Relaxed crystal structures

BaAl2Ge (P4mm), relaxed in r2SCAN:
{"group": "P4mm", "cell": {"a": 4.021, "c": 6.557}, "sites": [["Ba", "1a", 0, 0, 0], ["Al", "2c", 0.5, 0, 0.4743], ["Ge", "1b", 0.5, 0.5, 0.7325]]}

BaAl2Ge (Cmcm), relaxed in r2SCAN:
{"group": "Cmcm", "cell": {"a": 4.976, "b": 18.026, "c": 4.542}, "sites": [["Ba", "4c", 0, 0.107, 0.25], ["Ge", "4c", 0, 0.3216, 0.25], ["Al", "4c", 0, 0.4669, 0.25], ["Al", "4c", 0, 0.7529, 0.25]]}

BaAl2Ge (Amm2), relaxed in r2SCAN:
{"group": "Amm2", "cell": {"a": 4.46, "b": 4.849, "c": 18.401}, "sites": [["Ba", "2a", 0, 0, 0.107], ["Ba", "2b", 0.5, 0, 0.9009], ["Ge", "2a", 0, 0, 0.3317], ["Al", "2a", 0, 0, 0.4717], ["Ge", "2b", 0.5, 0, 0.5389], ["Al", "2b", 0.5, 0, 0.68], ["Al", "2a", 0, 0, 0.7569], ["Al", "2b", 0.5, 0, 0.2534]]}

BaAl2Ge (Cmcm), relaxed in r2SCAN:
{"group": "Cmcm", "cell": {"a": 4.83, "b": 18.434, "c": 4.504}, "sites": [["Ba", "4c", 0, 0.0993, 0.25], ["Al", "4c", 0, 0.3266, 0.25], ["Ge", "4c", 0, 0.4659, 0.25], ["Al", "4c", 0, 0.7519, 0.25]]}

BaAl2Ge (C2/m), relaxed in r2SCAN:
{"group": "C2/m", "cell": {"a": 12.652, "b": 4.419, "c": 72.949, "beta": 94.48}, "sites": [["Al", "4i", 0.7867, 0.5, 0.0129], ["Al", "4i", 0.8815, 0, 0.0444], ["Al", "4i", 0.9528, 0.5, 0.0711], ["Al", "4i", 0.0362, 0, 0.1012], ["Al", "4i", 0.1108, 0.5, 0.1277], ["Al", "4i", 0.1915, 0, 0.1574], ["Al", "4i", 0.2639, 0.5, 0.1846], ["Al", "4i", 0.349, 0, 0.2147], ["Al", "4i", 0.4347, 0.5, 0.2374], ["Al", "4i", 0.9041, 0, 0.0079], ["Ge", "4i", 0.0682, 0, 0.0655], ["Ge", "4i", 0.2261, 0, 0.1218], ["Ge", "4i", 0.3788, 0, 0.1793], ["Ge", "4i", 0.5505, 0, 0.2364], ["Al", "4i", 0.7696, 0.5, 0.0494], ["Al", "4i", 0.9276, 0.5, 0.1069], ["Al", "4i", 0.0843, 0.5, 0.1633], ["Al", "4i", 0.2387, 0.5, 0.2212], ["Ba", "4i", 0.0834, 0.5, 0.0295], ["Ba", "4i", 0.2432, 0.5, 0.0861], ["Ba", "4i", 0.3998, 0.5, 0.1432], ["Ba", "4i", 0.5629, 0.5, 0.1993], ["Ge", "4i", 0.3834, 0.5, 0.2688], ["Al", "4i", 0.481, 0, 0.2737], ["Ge", "4i", 0.6006, 0, 0.3037], ["Al", "4i", 0.6646, 0.5, 0.3175], ["Ge", "4i", 0.7946, 0.5, 0.3456], ["Al", "4i", 0.8518, 0, 0.3605], ["Ge", "4i", 0.9842, 0, 0.388], ["Al", "4i", 0.0552, 0.5, 0.4007], ["Ge", "4i", 0.1778, 0.5, 0.4296], ["Al", "4i", 0.2362, 0, 0.4442], ["Ge", "4i", 0.3708, 0, 0.4714], ["Al", "4i", 0.4399, 0.5, 0.485], ["Ba", "4i", 0.6848, 0.5, 0.265], ["Ba", "4i", 0.8835, 0, 0.3116], ["Ba", "4i", 0.0739, 0.5, 0.3521], ["Ba", "4i", 0.2684, 0, 0.3948], ["Ba", "4i", 0.458, 0.5, 0.4365], ["Ba", "4i", 0.6557, 0, 0.479]]}

BaAl2Ge (P21/m), relaxed in r2SCAN:
{"group": "P2_1/m", "cell": {"a": 9.859, "b": 4.41, "c": 9.503, "beta": 104.98}, "sites": [["Ba", "2e", 0.9524, 0.75, 0.3011], ["Ba", "2e", 0.4469, 0.75, 0.2892], ["Al", "2e", 0.8884, 0.25, 0.0059], ["Al", "2e", 0.6379, 0.75, -0.0025], ["Ge", "2e", 0.6585, 0.25, 0.1473], ["Al", "2e", 0.1641, 0.25, 0.1564], ["Al", "2e", 0.7342, 0.25, 0.4268], ["Ge", "2e", 0.2421, 0.25, 0.4381]]}

BaAl2Ge (Pmmn), relaxed in r2SCAN:
{"group": "Pmmn", "origin": 2, "cell": {"a": 4.463, "b": 4.885, "c": 18.305}, "sites": [["Al", "2b", 0.25, 0.75, 0.0023], ["Al", "2a", 0.25, 0.25, 0.0778], ["Ba", "2a", 0.75, 0.75, 0.1486], ["Ge", "2a", 0.25, 0.25, 0.2191], ["Al", "2b", 0.75, 0.25, 0.286], ["Ba", "2b", 0.25, 0.75, 0.3543], ["Ge", "2b", 0.75, 0.25, 0.4283], ["Al", "2a", 0.25, 0.25, 0.5028]]}

BaAl2Ge (Pm), relaxed in r2SCAN:
{"group": "Pm", "cell": {"a": 9.721, "b": 4.454, "c": 9.536, "beta": 104.74}, "sites": [["Ba", "1b", 0.948, 0.5, 0.295], ["Ba", "1b", 0.4397, 0.5, 0.2925], ["Ba", "1a", 0.0471, 0, 0.6941], ["Ba", "1a", 0.5422, 0, 0.6988], ["Al", "1a", 0.8788, 0, -0.0001], ["Al", "1b", 0.6197, 0.5, 0.9933], ["Al", "1b", 0.115, 0.5, 0.99], ["Al", "1a", 0.3647, 0, 0.0012], ["Ge", "1a", 0.6591, 0, 0.1481], ["Al", "1a", 0.1586, 0, 0.1509], ["Al", "1b", 0.3317, 0.5, 0.8468], ["Al", "1b", 0.8301, 0.5, 0.8416], ["Al", "1a", 0.726, 0, 0.4257], ["Ge", "1a", 0.2254, 0, 0.4291], ["Ge", "1b", 0.2675, 0.5, 0.5679], ["Ge", "1b", 0.7588, 0.5, 0.5609]]}

BaAl2Ge (C2/m), no spin, relaxed in r2SCAN:
{"group": "C2/m", "cell": {"a": 12.778, "b": 4.41, "c": 73.085, "beta": 95.21}, "sites": [["Al", "4i", 0.7876, 0.5, 0.0131], ["Al", "4i", 0.8854, 0, 0.0446], ["Al", "4i", 0.9604, 0.5, 0.0712], ["Al", "4i", 0.0563, 0, 0.1027], ["Al", "4i", 0.1344, 0.5, 0.1278], ["Al", "4i", 0.2106, 0, 0.1581], ["Al", "4i", 0.2681, 0.5, 0.186], ["Al", "4i", 0.3313, 0, 0.2162], ["Al", "4i", 0.4046, 0.5, 0.2383], ["Al", "4i", 0.9039, 0, 0.008], ["Al", "4i", 0.0763, 0, 0.0659], ["Al", "4i", 0.2492, 0, 0.1226], ["Ge", "4i", 0.3714, 0, 0.1824], ["Ge", "4i", 0.5126, 0, 0.2378], ["Al", "4i", 0.7689, 0.5, 0.0497], ["Al", "4i", 0.9399, 0.5, 0.1077], ["Ge", "4i", 0.1055, 0.5, 0.1624], ["Ge", "4i", 0.2237, 0.5, 0.2201], ["Ba", "4i", 0.0862, 0.5, 0.0289], ["Ba", "4i", 0.259, 0.5, 0.0865], ["Ba", "4i", 0.4178, 0.5, 0.1464], ["Ba", "4i", 0.5554, 0.5, 0.1996], ["Ge", "4i", 0.3672, 0.5, 0.2703], ["Al", "4i", 0.4638, 0, 0.2746], ["Ge", "4i", 0.5929, 0, 0.3037], ["Al", "4i", 0.654, 0.5, 0.3178], ["Ge", "4i", 0.7851, 0.5, 0.3459], ["Al", "4i", 0.8444, 0, 0.3607], ["Ge", "4i", 0.9772, 0, 0.3883], ["Al", "4i", 0.0504, 0.5, 0.4008], ["Ge", "4i", 0.1738, 0.5, 0.4297], ["Al", "4i", 0.2326, 0, 0.4444], ["Ge", "4i", 0.3692, 0, 0.4714], ["Al", "4i", 0.4384, 0.5, 0.4851], ["Ba", "4i", 0.67, 0.5, 0.2634], ["Ba", "4i", 0.8743, 0, 0.3123], ["Ba", "4i", 0.0659, 0.5, 0.3525], ["Ba", "4i", 0.2623, 0, 0.395], ["Ba", "4i", 0.4544, 0.5, 0.4367], ["Ba", "4i", 0.6544, 0, 0.4791]]}

BaAl2Ge (Pnma), relaxed in r2SCAN:
{"group": "Pnma", "cell": {"a": 7.721, "b": 4.431, "c": 11.623}, "sites": [["Ba", "4c", 0.1235, 0.25, 0.1309], ["Al", "4c", 0.0417, 0.25, 0.6529], ["Al", "4c", 0.1283, 0.25, 0.4317], ["Ge", "4c", 0.2081, 0.25, 0.8446]]}
